Relaxed crystal structures

Ca2ZnGe3 (Fddd), relaxed in r2SCAN:
{"group": "Fddd", "origin": 2, "cell": {"a": 8.354, "b": 14.443, "c": 17.565}, "sites": [["Ca", "16g", 0.125, 0.125, 0.0005], ["Ca", "16g", 0.125, 0.125, 0.5021], ["Zn", "16f", 0.125, 0.4589, 0.125], ["Ge", "16f", 0.125, 0.2945, 0.125], ["Ge", "32h", 0.3776, 0.2085, 0.1402]]}

La2ZnGa3 (Fmmm), relaxed in r2SCAN:
{"group": "Fmmm", "cell": {"a": 8.858, "b": 8.661, "c": 14.965}, "sites": [["La", "8f", 0.25, 0.25, 0.25], ["La", "8g", 0.2513, 0, 0], ["Zn", "8i", 0, 0, 0.1668], ["Ga", "8i", 0, 0, 0.3331], ["Ga", "16m", 0, 0.2506, 0.4165]]}

Sr2GaSn3 (P63/mmc), relaxed in r2SCAN:
{"group": "P6_3/mmc", "cell": {"a": 4.557, "c": 20.69}, "sites": [["Sr", "4e", 0, 0, 0.1329], ["Ga", "2c", "1/3", "2/3", 0.25], ["Sn", "2d", "1/3", "2/3", 0.75], ["Sn", "4f", "1/3", "2/3", 0.0296]]}

Sr2ZnInSn2 (P63/mmc), relaxed in r2SCAN:
{"group": "P6_3/mmc", "cell": {"a": 4.597, "c": 20.344}, "sites": [["Sr", "4e", 0, 0, 0.1353], ["Zn", "2c", "1/3", "2/3", 0.25], ["In", "2d", "1/3", "2/3", 0.75], ["Sn", "4f", "1/3", "2/3", 0.0294]]}
